Relaxed structures: Im-3m Na(110) on P63/mmc K3P(10-10)

9 cells of Na(110) on 2 of K3P(10-10), with [1-12] along [0001]; the film is strained by +3.8% and −2.7% in the plane and +0.1% along its normal. The learned potential PET-MAD placed the film on the substrate, for up to three pairs of terminations. DFT then relaxed up to 6 Å on each side of the interface, with the rest of the substrate held and the rest of the film rigid, and the same atoms of each slab alone.

The interface (K60Na36P20), relaxed in r2SCAN+rVV10:
116
Lattice="0 9.967 0 -11.2835 0 0 0 0 50.4" pbc="T T F"
K -8.458 7.478 7.108
K -2.816 7.478 7.108
K -5.644 0.736 8.635
K -0.002 0.736 8.635
K -5.646 4.244 8.627
K -0.004 4.244 8.627
P -5.652 7.471 8.878
P -0.011 7.471 8.878
P -8.468 2.488 10.256
P -2.827 2.488 10.256
K -8.47 5.769 10.426
K -2.828 5.769 10.426
K -8.466 9.175 10.434
K -2.824 9.175 10.434
K -5.645 2.49 11.926
K -0.004 2.49 11.926
K -5.642 7.466 12.091
K 0 7.466 12.091
K -8.463 0.808 13.661
K -2.821 0.808 13.661
K -8.463 4.175 13.661
K -2.821 4.175 13.661
P -8.463 7.475 13.661
P -2.821 7.475 13.661
P -5.642 2.492 15.29
P 0 2.492 15.29
K -5.642 5.792 15.29
K 0 5.792 15.29
K -5.642 9.159 15.29
K 0 9.159 15.29
K -8.463 2.492 16.918
K -2.821 2.492 16.918
K -8.463 7.475 16.918
K -2.821 7.475 16.918
K -5.642 0.808 18.547
K 0 0.808 18.547
K -5.642 4.175 18.547
K 0 4.175 18.547
P -5.642 7.475 18.547
P 0 7.475 18.547
P -8.463 2.492 20.175
P -2.821 2.492 20.175
K -8.463 5.792 20.175
K -2.821 5.792 20.175
K -8.463 9.159 20.175
K -2.821 9.159 20.175
K -5.642 2.492 21.804
K 0 2.492 21.804
K -5.642 7.475 21.804
K 0 7.475 21.804
K -8.463 0.808 23.433
K -2.821 0.808 23.433
K -8.463 4.175 23.433
K -2.821 4.175 23.433
P -8.463 7.475 23.433
P -2.821 7.475 23.433
P -5.642 2.492 25.061
P 0 2.492 25.061
K -5.642 5.792 25.061
K 0 5.792 25.061
K -5.642 9.159 25.061
K 0 9.159 25.061
K -2.837 2.106 26.619
K -8.527 2.596 26.781
K -8.424 7.399 26.763
K -2.744 7.417 26.806
K -0.237 3.872 28.127
K -5.826 1.024 28.216
K -5.384 4.505 28.303
P -5.569 7.708 28.273
P -11.171 7.121 28.357
K -11.216 0.337 28.722
P -2.989 2.596 29.714
P -8.625 2.207 30.101
K -8.073 8.881 30.138
K -2.357 5.863 30.271
K -3.533 9.378 30.335
K -9.046 5.434 30.371
K -5.593 2.976 31.459
K -0.517 2.353 31.586
Na -8.534 1.625 32.866
Na -5.693 7.794 33.975
Na -1.934 8.004 34.374
Na -9.454 8.243 34.449
Na -3.18 4.589 34.452
Na -4.349 1.149 34.593
Na -10.771 4.875 34.56
Na -7.102 4.591 34.716
Na -0.592 1.292 35.024
Na -6.979 9.775 37.049
Na -9.38 2.932 37.288
Na -4.522 6.443 37.281
Na -0.784 6.396 37.416
Na -5.577 3.057 37.48
Na -1.948 3.112 37.515
Na -8.288 6.415 37.466
Na -3.123 9.667 37.489
Na -10.665 9.557 37.617
Na -8.169 1.405 40.338
Na -4.408 1.405 40.338
Na -0.647 1.405 40.338
Na -10.677 4.728 40.338
Na -6.916 4.728 40.338
Na -3.154 4.728 40.338
Na -9.423 8.05 40.338
Na -5.662 8.05 40.338
Na -1.901 8.05 40.338
Na -9.423 3.07 43.298
Na -5.662 3.07 43.298
Na -1.901 3.07 43.298
Na -8.169 6.393 43.298
Na -4.408 6.393 43.298
Na -0.647 6.393 43.298
Na -10.677 9.715 43.298
Na -6.915 9.715 43.298
Na -3.154 9.715 43.298

The strained slab of Im-3m Na(110) alone (Na36), relaxed in r2SCAN+rVV10:
36
Lattice="0 9.967 0 -11.2835 0 0 0 0 22.4" pbc="T T F"
Na -8.159 1.415 6.805
Na -4.395 1.422 6.803
Na -0.632 1.412 6.797
Na -10.674 4.739 6.811
Na -6.922 4.744 6.809
Na -3.159 4.748 6.791
Na -9.421 8.062 6.811
Na -5.664 8.066 6.81
Na -1.898 8.062 6.802
Na -9.406 3.087 9.706
Na -5.654 3.089 9.705
Na -1.886 3.097 9.696
Na -8.163 6.415 9.707
Na -4.398 6.412 9.704
Na -0.642 6.415 9.71
Na -10.667 9.735 9.708
Na -6.904 9.739 9.706
Na -3.14 9.737 9.707
Na -8.171 1.418 12.65
Na -4.409 1.418 12.65
Na -0.648 1.418 12.65
Na -10.678 4.74 12.65
Na -6.917 4.74 12.65
Na -3.156 4.74 12.65
Na -9.424 8.062 12.65
Na -5.663 8.062 12.65
Na -1.902 8.062 12.65
Na -9.424 3.083 15.609
Na -5.663 3.083 15.609
Na -1.902 3.083 15.609
Na -8.17 6.405 15.609
Na -4.409 6.405 15.609
Na -0.648 6.405 15.609
Na -10.678 9.728 15.609
Na -6.917 9.728 15.609
Na -3.155 9.728 15.609
